Relaxed structures from a DFT study of a free-standing (100) film of 5 cation layers cut from antipolar orthorhombic (Pbca) ZrO2; indexed on a 10.1 × 5.3 × 5.1 Å cell, bare

They can include metastable forms, forms that only their symmetry keeps from distorting, and reference structures, such as a clean host or a free molecule. Many lattices were held, and may come from another functional. Learned potentials proposed many of the starting structures, and made any amorphous part.

A film (20 O and 10 Zr atoms), relaxed in r2SCAN+rVV10:
30
Lattice="5.0853 0 0 0 5.2627 0 0 0 26.2" pbc="T T F"
O 2.946 1.111 7.004
O 0.259 3.719 7.247
Zr 1.74 2.387 7.94
Zr 4.15 5.079 8.101
O 0.445 1.149 8.813
O 2.63 3.935 9.022
O 2.886 1.347 9.563
O 5.041 4.112 9.91
Zr 1.475 0.133 10.521
Zr 3.814 2.791 10.824
O 0.071 1.343 11.606
O 2.362 3.898 11.796
O 2.556 1.213 11.997
O 4.848 3.759 12.498
Zr 3.859 0.158 13.212
Zr 1.257 2.463 13.195
O 0.553 0.722 14.133
O 3.121 2.029 14.2
O 3.061 4.608 14.88
O 0.602 3.333 15.006
Zr 3.765 2.88 15.902
Zr 1.22 5.063 15.932
O 5.065 1.337 16.762
O 2.531 1.352 16.772
O 2.471 3.886 17.337
O 5.013 4.105 17.386
Zr 3.704 0.387 18.213
Zr 1.159 2.333 18.185
O 2.039 0.87 19.196
O 4.587 1.865 19.186

A film (20 O and 10 Zr atoms), relaxed in r2SCAN+rVV10:
30
Lattice="5.0853 0 0 0 5.2627 0 0 0 26.1" pbc="T T F"
O 2.661 1.42 6.985
O 0.092 3.943 7.144
Zr 3.861 0.126 7.917
Zr 1.372 2.683 8.04
O 0.252 1.144 8.826
O 2.692 4.043 8.95
O 2.75 1.359 9.53
O 0.255 3.723 9.765
Zr 1.473 0.011 10.492
Zr 3.904 2.668 10.712
O 0.09 1.246 11.569
O 2.498 3.805 11.719
O 2.588 1.091 11.948
O 4.998 3.755 12.343
Zr 3.931 0.073 13.134
Zr 1.337 2.398 13.117
O 0.62 0.671 14.074
O 3.209 1.994 14.1
O 3.13 4.556 14.815
O 0.664 3.282 14.912
Zr 3.834 2.821 15.826
Zr 1.285 5.009 15.852
O 0.048 1.286 16.688
O 2.597 1.299 16.689
O 2.537 3.829 17.264
O 5.078 4.049 17.301
Zr 3.77 0.33 18.131
Zr 1.226 2.28 18.112
O 2.105 0.813 19.115
O 4.652 1.809 19.11

A film (20 O and 10 Zr atoms), relaxed in r2SCAN+rVV10:
30
Lattice="5.0853 0 0 0 5.2627 0 0 0 26.2" pbc="T T F"
O 2.953 1.118 6.991
O 0.265 3.726 7.234
Zr 1.747 2.393 7.926
Zr 4.156 5.085 8.088
O 0.452 1.155 8.799
O 2.635 3.942 9.008
O 2.892 1.355 9.551
O 5.046 4.121 9.898
Zr 1.48 0.142 10.508
Zr 3.818 2.8 10.812
O 0.075 1.351 11.593
O 2.366 3.909 11.783
O 2.56 1.225 11.985
O 4.849 3.764 12.488
Zr 3.858 0.165 13.198
Zr 1.257 2.469 13.184
O 0.551 0.729 14.123
O 3.119 2.028 14.198
O 3.041 4.612 14.851
O 0.59 3.332 14.994
Zr 3.757 2.889 15.895
Zr 1.211 5.067 15.922
O 4.969 1.339 16.75
O 2.435 1.357 16.768
O 2.537 4.005 17.321
O 5.076 4.002 17.396
Zr 3.807 0.389 18.206
Zr 1.266 2.354 18.187
O 0.338 0.928 19.209
O 2.883 1.849 19.205

A film (20 O and 10 Zr atoms), relaxed in r2SCAN+rVV10:
30
Lattice="5.0853 0 0 0 5.2627 0 0 0 26.3" pbc="T T F"
O 2.047 1.927 7.02
O 1.094 4.636 7.333
Zr 2.731 0.424 7.98
Zr 0.924 2.954 8.336
O 4.346 1.666 8.735
O 2.46 3.996 9.436
O 1.912 1.364 9.601
O 4.999 3.898 9.972
Zr 3.616 2.475 10.569
Zr 1.301 5.012 11.019
O 0.037 1.43 11.749
O 2.601 1.116 12.013
O 2.669 3.768 12.036
O 0.208 4.082 12.543
Zr 3.955 0.204 13.3
Zr 1.371 2.495 13.29
O 3.251 2.045 14.244
O 0.665 0.789 14.271
O 3.165 4.627 14.977
O 0.686 3.368 15.076
Zr 3.864 2.909 15.988
Zr 1.314 5.096 16.016
O 2.627 1.385 16.847
O 0.075 1.369 16.86
O 2.565 3.911 17.43
O 0.015 4.128 17.459
Zr 3.798 0.415 18.296
Zr 1.251 2.365 18.274
O 2.131 0.894 19.274
O 4.68 1.891 19.28

A film (20 O and 10 Zr atoms), relaxed in r2SCAN+rVV10:
30
Lattice="5.0853 0 0 0 5.2627 0 0 0 26.3" pbc="T T F"
O 2.06 1.929 7.004
O 1.106 4.637 7.316
Zr 2.744 0.425 7.964
Zr 0.937 2.955 8.318
O 4.359 1.667 8.718
O 2.474 3.997 9.418
O 1.925 1.365 9.585
O 5.013 3.9 9.955
Zr 3.629 2.477 10.55
Zr 1.314 5.013 11.004
O 0.052 1.436 11.734
O 2.615 1.118 11.998
O 2.682 3.767 12.017
O 0.222 4.088 12.528
Zr 3.969 0.21 13.286
Zr 1.383 2.498 13.272
O 3.261 2.046 14.235
O 0.676 0.794 14.26
O 3.161 4.632 14.95
O 0.687 3.368 15.055
Zr 3.871 2.916 15.975
Zr 1.32 5.096 16.004
O 2.547 1.39 16.837
O 5.08 1.37 16.845
O 2.644 4.025 17.416
O 0.094 4.021 17.464
Zr 3.916 0.412 18.29
Zr 1.373 2.376 18.266
O 0.442 0.951 19.296
O 2.983 1.858 19.289

A film (20 O and 10 Zr atoms), relaxed in r2SCAN+rVV10:
30
Lattice="5.0853 0 0 0 5.2627 0 0 0 26.1" pbc="T T F"
O 2.531 1.59 6.988
O 1.857 4.304 7.171
Zr 1.314 2.643 8.075
Zr 3.186 0.132 8.174
O 4.56 1.935 8.827
O 2.035 1.123 9.434
O 2.268 3.72 9.606
O 4.74 4.484 9.58
Zr 3.874 2.806 10.588
Zr 1.246 5.11 10.875
O 0.004 1.384 11.677
O 2.566 1.272 11.83
O 5.063 3.883 12.103
O 2.543 3.982 12.139
Zr 3.822 0.203 13.127
Zr 1.307 2.463 13.108
O 0.652 0.656 14.035
O 3.195 1.988 14.108
O 0.625 3.317 14.866
O 3.161 4.608 14.873
Zr 3.811 2.873 15.841
Zr 1.265 5.05 15.826
O 0.028 1.318 16.67
O 2.567 1.339 16.686
O 2.507 3.857 17.277
O 5.056 4.073 17.279
Zr 3.742 0.355 18.113
Zr 1.204 2.303 18.111
O 2.085 0.837 19.112
O 4.624 1.831 19.096

A film (20 O and 10 Zr atoms), relaxed in r2SCAN+rVV10:
30
Lattice="5.0853 0 0 0 5.2627 0 0 0 26.3" pbc="T T F"
O 2.565 0.794 7.025
O 0.026 3.557 7.235
Zr 1.332 2.069 7.928
Zr 3.836 4.82 8.117
O 2.517 3.414 8.811
O 4.964 1.112 9.009
O 2.396 0.919 9.598
O 4.783 3.935 9.922
Zr 3.494 2.412 10.527
Zr 0.999 5.224 10.834
O 2.306 3.717 11.573
O 5.016 1.616 11.746
O 2.425 1.147 12.111
O 0.022 4.325 12.534
Zr 1.272 2.74 13.209
Zr 3.905 0.488 13.365
O 3.148 2.414 14.174
O 0.554 1.115 14.302
O 0.576 3.677 15.04
O 3.049 4.933 14.993
Zr 1.21 0.104 16.022
Zr 3.77 3.193 15.963
O 2.532 1.675 16.824
O 5.06 1.655 16.856
O 2.465 4.192 17.423
O 4.995 4.406 17.45
Zr 3.699 0.702 18.28
Zr 1.152 2.646 18.265
O 2.029 1.172 19.254
O 4.583 2.168 19.275
